Relaxed surfaces of Fe5Al3B2 (P4/mbm)

Miller indices refer to the conventional cell with roughly a = 8.6 Å, c = 2.8 Å. A slab's termination, or an adsorbate's site, needn't be the most stable one. Unless it was free, the lattice is the bulk crystal's, which may come from another functional.

A (110) slab (24 Al, 16 B and 40 Fe atoms), relaxed in r2SCAN with the first 28 atoms held:
80
Lattice="5.7321 0 0 0 12.2418 0 0 0 26.3818" pbc="T T F"
Fe 1.433 7.05 11.449
Fe 4.299 7.05 11.449
Fe 1.433 11.313 11.449
Fe 4.299 11.313 11.449
B 0 3.06 11.647
B 2.866 3.06 11.647
Fe 1.433 1.742 12.262
Fe 4.299 1.742 12.262
Fe 1.433 4.379 12.262
Fe 4.299 4.379 12.262
Al 0 9.181 12.3
Al 2.866 9.181 12.3
Al 0 0 13.191
Al 2.866 0 13.191
Al 0 6.121 13.191
Al 2.866 6.121 13.191
Al 0 3.06 14.082
Al 2.866 3.06 14.082
Fe 1.433 7.863 14.12
Fe 4.299 7.863 14.12
Fe 1.433 10.5 14.12
Fe 4.299 10.5 14.12
B 0 9.181 14.735
B 2.866 9.181 14.735
Fe 1.433 0.929 14.933
Fe 4.299 0.929 14.933
Fe 1.433 5.192 14.933
Fe 4.299 5.192 14.933
Al 0 6.078 7.117
Al 2.866 6.078 7.117
Fe 1.433 4.252 7.946
Fe 4.299 4.252 7.946
Fe 1.433 1.56 8.019
Fe 4.299 1.56 8.019
Al 0 9.009 8.119
Al 2.866 9.009 8.119
B 0 2.888 8.531
B 2.866 2.888 8.531
Fe 1.433 11.22 8.699
Fe 4.299 11.22 8.699
Fe 1.433 6.985 8.821
Fe 4.299 6.985 8.821
Al 0 0.83 10.135
Al 2.866 0.83 10.135
Fe 1.433 3.032 10.101
Fe 4.299 3.032 10.101
Al 0 5.253 10.121
Al 2.866 5.253 10.121
B 0 7.68 10.12
B 2.866 7.68 10.12
B 0 10.752 10.079
B 2.866 10.752 10.079
Fe 1.433 9.214 10.193
Fe 4.299 9.214 10.193
Fe 1.433 3.094 16.189
Fe 4.299 3.094 16.189
Al 0 6.951 16.247
Al 2.866 6.951 16.247
B 0 1.559 16.262
B 2.866 1.559 16.262
B 0 4.631 16.303
B 2.866 4.631 16.303
Fe 1.433 9.153 16.28
Fe 4.299 9.153 16.28
Al 0 11.374 16.261
Al 2.866 11.374 16.261
Fe 1.433 0.864 17.561
Fe 4.299 0.864 17.561
Fe 1.433 5.1 17.683
Fe 4.299 5.1 17.683
B 0 9.009 17.851
B 2.866 9.009 17.851
Al 0 2.889 18.263
Al 2.866 2.889 18.263
Fe 1.433 7.681 18.363
Fe 4.299 7.681 18.363
Fe 1.433 10.373 18.436
Fe 4.299 10.373 18.436
Al 0 12.199 19.265
Al 2.866 12.199 19.265

A (100) slab (24 Al, 16 B and 40 Fe atoms), relaxed in r2SCAN with the first 40 atoms held:
80
Lattice="5.7321 0 0 0 8.6563 0 0 0 30.991" pbc="T T F"
Al 0 1.534 11.398
Al 2.866 1.534 11.398
Fe 1.433 3.753 11.753
Fe 4.299 3.753 11.753
Fe 1.433 8.081 12.303
Fe 4.299 8.081 12.303
Al 0 5.862 12.658
Al 2.866 5.862 12.658
B 0 3.256 13.12
B 2.866 3.256 13.12
Fe 1.433 1.889 13.617
Fe 4.299 1.889 13.617
Al 0 0 14.192
Al 2.866 0 14.192
Fe 1.433 4.328 14.192
Fe 4.299 4.328 14.192
Fe 1.433 6.768 14.767
Fe 4.299 6.768 14.767
B 0 5.401 15.265
B 2.866 5.401 15.265
Al 0 2.794 15.726
Al 2.866 2.794 15.726
Fe 1.433 0.575 16.081
Fe 4.299 0.575 16.081
Fe 1.433 4.903 16.632
Fe 4.299 4.903 16.632
Al 0 7.122 16.986
Al 2.866 7.122 16.986
B 0 1.073 17.448
B 2.866 1.073 17.448
Fe 1.433 2.439 17.945
Fe 4.299 2.439 17.945
Fe 1.433 0 18.52
Fe 4.299 0 18.52
Al 0 4.328 18.52
Al 2.866 4.328 18.52
Fe 1.433 6.217 19.095
Fe 4.299 6.217 19.095
B 0 7.584 19.593
B 2.866 7.584 19.593
Al 0 2.608 7.172
Al 2.866 2.608 7.172
Fe 1.433 0.36 7.467
Fe 4.299 0.36 7.467
Fe 1.433 4.697 7.634
Fe 4.299 4.697 7.634
Al 0 6.851 8.352
Al 2.866 6.851 8.352
B 0 1.013 8.748
B 2.866 1.013 8.748
Fe 1.433 2.364 9.406
Fe 4.299 2.364 9.406
Al 0 4.346 9.677
Al 2.866 4.346 9.677
Fe 1.433 8.572 9.864
Fe 4.299 8.573 9.863
Fe 1.433 6.14 10.521
Fe 4.299 6.139 10.521
B 0 7.521 10.968
B 2.866 7.521 10.968
Al 0 1.521 20.002
Al 2.866 1.521 20.002
Fe 1.433 3.707 20.393
Fe 4.299 3.707 20.393
Fe 1.433 8.073 21.025
Fe 4.299 8.073 21.025
Al 0 5.772 21.208
Al 2.866 5.772 21.208
B 0 3.146 21.738
B 2.866 3.146 21.738
Fe 1.433 1.774 22.188
Fe 4.299 1.774 22.188
Fe 1.433 4.175 22.888
Fe 4.299 4.175 22.888
Al 0 0.077 23.205
Al 2.866 0.077 23.205
Fe 1.433 6.736 23.21
Fe 4.299 6.736 23.21
B 0 5.449 23.529
B 2.866 5.449 23.529

A (210) slab (36 Al, 24 B and 60 Fe atoms), relaxed in r2SCAN with the first 52 atoms held:
120
Lattice="5.7321 0 0 0 19.356 0 0 0 25.999" pbc="T T F"
Al 0 0.686 10.941
Al 2.866 0.686 10.941
Al 0 3.871 11.064
Al 2.866 3.871 11.064
Fe 1.433 9.348 11.053
Fe 4.299 9.348 11.053
Fe 1.433 13.549 11.064
Fe 4.299 13.549 11.064
Fe 1.433 17.751 11.075
Fe 4.299 17.751 11.075
Al 0 7.056 11.187
Al 2.866 7.056 11.187
Al 0 15.608 11.75
Al 2.866 15.608 11.75
Fe 1.433 2.439 12.423
Fe 4.299 2.439 12.423
Fe 1.433 5.23 12.496
Fe 4.299 5.23 12.496
B 0 13.07 12.503
B 2.866 13.07 12.503
B 0 17.917 12.52
B 2.866 17.917 12.52
Fe 1.433 11.624 12.669
Fe 4.299 11.624 12.669
Fe 1.433 0 13
Fe 4.299 0 13
Al 0 9.678 13
Al 2.866 9.678 13
Fe 1.433 7.732 13.33
Fe 4.299 7.732 13.33
B 0 1.439 13.479
B 2.866 1.439 13.479
B 0 6.286 13.496
B 2.866 6.286 13.496
Fe 1.433 14.126 13.503
Fe 4.299 14.126 13.503
Fe 1.433 16.917 13.576
Fe 4.299 16.917 13.576
Al 0 3.749 14.249
Al 2.866 3.749 14.249
Al 0 12.3 14.812
Al 2.866 12.3 14.812
Fe 1.433 1.605 14.924
Fe 4.299 1.605 14.924
Fe 1.433 5.807 14.935
Fe 4.299 5.807 14.935
Fe 1.433 10.009 14.946
Fe 4.299 10.009 14.946
Al 0 15.485 14.935
Al 2.866 15.485 14.935
Al 0 18.67 15.058
Al 2.866 18.67 15.058
Fe 1.433 6.318 7.129
Fe 4.299 6.318 7.129
Al 0 11.549 7.077
Al 2.866 11.549 7.077
Fe 1.433 2.02 7.233
Fe 4.299 2.02 7.233
Al 0 8.542 7.257
Al 2.866 8.542 7.257
Al 0 4.096 7.857
Al 2.866 4.096 7.857
B 0 1.478 8.575
B 2.866 1.478 8.575
B 0 6.259 8.559
B 2.866 6.259 8.559
Fe 1.433 10.252 8.565
Fe 4.299 10.252 8.565
Fe 1.433 12.945 8.556
Fe 4.299 12.945 8.556
Fe 1.433 0.03 8.808
Fe 4.299 0.03 8.808
Al 0 17.384 8.941
Al 2.866 17.384 8.941
Fe 1.433 7.708 9.188
Fe 4.299 7.708 9.188
Fe 1.433 15.426 9.445
Fe 4.299 15.426 9.445
Fe 1.433 2.527 9.645
Fe 4.299 2.527 9.645
B 0 9.181 9.588
B 2.866 9.181 9.588
B 0 13.972 9.594
B 2.866 13.972 9.594
Fe 1.433 5.328 9.727
Fe 4.299 5.328 9.727
Al 0 11.48 10.371
Al 2.866 11.48 10.371
Al 0 7.908 15.616
Al 2.866 7.908 15.616
Fe 1.433 13.912 16.183
Fe 4.299 13.912 16.183
B 0 10.1 16.417
B 2.866 10.1 16.417
B 0 5.442 16.455
B 2.866 5.442 16.455
Fe 1.433 16.876 16.462
Fe 4.299 16.876 16.462
Fe 1.433 3.97 16.573
Fe 4.299 3.97 16.573
Fe 1.433 11.605 16.797
Fe 4.299 11.605 16.797
Fe 1.433 0.003 17.149
Fe 4.299 0.003 17.149
Al 0 2.007 17.064
Al 2.866 2.007 17.064
B 0 17.956 17.264
B 2.866 17.956 17.264
Fe 1.433 6.526 17.383
Fe 4.299 6.526 17.383
B 0 13.051 17.449
B 2.866 13.051 17.449
Fe 1.433 9.194 17.568
Fe 4.299 9.194 17.568
Al 0 15.302 17.833
Al 2.866 15.302 17.833
Al 0 11.015 18.815
Al 2.866 11.015 18.815
Fe 1.433 13.271 18.855
Fe 4.299 13.271 18.855
